Relaxed crystal structures

CuMg2InSe4 (Pmn21), no spin, relaxed in r2SCAN+rVV10:
{"group": "Pmn2_1", "cell": {"a": 8.29, "b": 7.154, "c": 6.778}, "sites": [["Mg", "4b", 0.2497, 0.1695, 0], ["In", "2a", 0, 0.6676, -0.0003], ["Cu", "2a", 0, 0.3338, 0.4976], ["Se", "2a", 0, 0.3305, 0.1411], ["Se", "2a", 0, 0.6538, 0.6158], ["Se", "4b", 0.2367, 0.1702, 0.6211]]}
